Relaxed structures: Ge/Si0.28125Ge0.59375Sn0.125 on Si0.28125Ge0.59375Sn0.125(001)

Each layer is strained to the substrate's lattice, and an alloy is one quasirandom cell.

Bulk Ge, strained in its (001) plane (Ge), relaxed in r2SCAN+rVV10:
{"group": "I4_1/amd", "origin": 2, "cell": {"a": 4.03, "c": 5.619}, "sites": [["Ge", "4a", 0, 0.25, 0.875]]}

Bulk Si0.28125Ge0.59375Sn0.125, strained in its (001) plane (19 Ge, 9 Si and 4 Sn atoms), relaxed in r2SCAN+rVV10:
32
Lattice="8.0596 0 0 0 8.0596 0 0 0 11.3813" pbc="T T T"
Ge 4.062 4.064 0.705
Sn 8.023 4.052 0.718
Ge 4.035 8.028 0.735
Sn 8.056 8.041 0.752
Ge 2.115 4.058 2.187
Si 5.934 4.087 2.21
Si 2.143 8.04 2.169
Si 5.917 8.016 2.19
Ge 2.15 1.973 3.499
Ge 5.911 2.007 3.468
Ge 2.083 6.098 3.599
Si 5.967 6.07 3.57
Sn 8.051 1.899 4.922
Ge 8.018 6.16 4.901
Ge 4.042 2.008 5.025
Si 4.061 6.057 4.995
Ge 4.039 4.072 6.379
Ge 4.065 8.019 6.401
Sn 0.001 4.123 6.477
Si 8.022 7.956 6.489
Ge 2.024 8.001 7.808
Si 6.033 8.003 7.814
Ge 2.145 4.074 7.911
Ge 5.923 4.068 7.916
Ge 2.065 1.99 9.227
Ge 5.998 1.958 9.197
Si 2.073 6.06 9.248
Si 5.989 6.087 9.222
Ge 8.05 2.006 10.53
Ge 8.055 6.057 10.47
Ge 4.045 1.985 10.713
Ge 4.039 6.076 10.654

A superlattice of the two layers (75 Ge, 14 Si and 7 Sn atoms), relaxed in r2SCAN:
96
Lattice="8.0596 0 0 0 8.0596 0 0 0 33.9284" pbc="T T T"
Ge 4.036 4.066 0.671
Ge 8.054 4.123 0.73
Ge 4.042 8.023 0.675
Ge 8.048 7.968 0.732
Ge 2.029 4.062 2.096
Ge 6.031 4.055 2.108
Ge 2.029 8.03 2.093
Ge 6.031 8.036 2.117
Ge 2.016 2.015 3.468
Ge 6.044 2.017 3.486
Ge 2.035 6.046 3.531
Ge 6.025 6.043 3.537
Ge 0.004 2.016 4.884
Ge 4.026 2.016 4.891
Ge 0.001 6.045 4.907
Ge 4.028 6.044 4.947
Ge 0.001 0.006 6.298
Ge 4.028 0.012 6.318
Ge 0.002 4.026 6.299
Ge 4.028 4.018 6.322
Ge 2.007 0.006 7.711
Ge 6.052 0.006 7.709
Ge 2.006 4.025 7.713
Ge 6.053 4.025 7.711
Ge 2.005 2.015 9.116
Ge 6.055 2.015 9.117
Ge 2.006 6.046 9.109
Ge 6.053 6.046 9.11
Ge 0.001 2.014 10.532
Ge 4.029 2.017 10.496
Ge 0.002 6.047 10.533
Ge 4.028 6.046 10.497
Ge 0.003 0.005 11.944
Ge 4.027 0.004 11.892
Ge 0.001 4.027 11.936
Ge 4.029 4.029 11.894
Ge 2.041 0.009 13.327
Ge 6.019 0.006 13.312
Ge 2.036 4.025 13.318
Ge 6.024 4.027 13.313
Ge 2.05 2.022 14.744
Ge 6.01 2.016 14.724
Ge 2.044 6.042 14.71
Ge 6.018 6.048 14.702
Ge 8.058 6.054 16.036
Ge 8.05 2.011 16.06
Ge 4.041 2.026 16.212
Ge 4.035 6.037 16.154
Sn 8.025 4.044 17.637
Ge 4.057 4.064 17.621
Ge 4.036 8.03 17.582
Sn 8.054 8.051 17.661
Si 2.155 8.043 19.045
Ge 2.115 4.057 19.098
Si 5.931 4.086 19.113
Si 5.902 8.019 19.069
Ge 2.156 1.966 20.39
Ge 5.902 2.004 20.357
Ge 2.087 6.106 20.485
Si 5.961 6.076 20.455
Sn 8.049 1.894 21.799
Ge 8.016 6.167 21.779
Ge 4.041 2.007 21.917
Si 4.061 6.06 21.881
Sn 0.001 4.122 23.348
Ge 4.038 4.074 23.261
Ge 4.065 8.018 23.285
Si 8.02 7.957 23.366
Ge 2.02 8 24.681
Si 6.036 8.003 24.687
Ge 2.143 4.075 24.789
Ge 5.925 4.069 24.793
Ge 2.064 1.985 26.098
Ge 5.999 1.952 26.068
Si 2.071 6.064 26.119
Si 5.991 6.091 26.091
Ge 8.054 6.056 27.337
Ge 8.049 2.002 27.399
Ge 4.04 6.088 27.518
Ge 4.046 1.972 27.581
Ge 4.068 4.063 28.919
Sn 8.02 4.051 28.958
Ge 4.036 8.023 29.012
Sn 8.058 8.036 28.996
Ge 2.129 4.057 30.394
Si 5.922 4.083 30.432
Si 2.125 8.032 30.434
Si 5.937 8.009 30.454
Ge 2.142 1.994 31.724
Ge 5.917 2.02 31.703
Si 5.974 6.042 31.813
Ge 2.079 6.065 31.836
Ge 4.036 2.014 33.236
Sn 8.055 2.015 33.165
Si 4.06 6.046 33.22
Ge 8.023 6.045 33.158
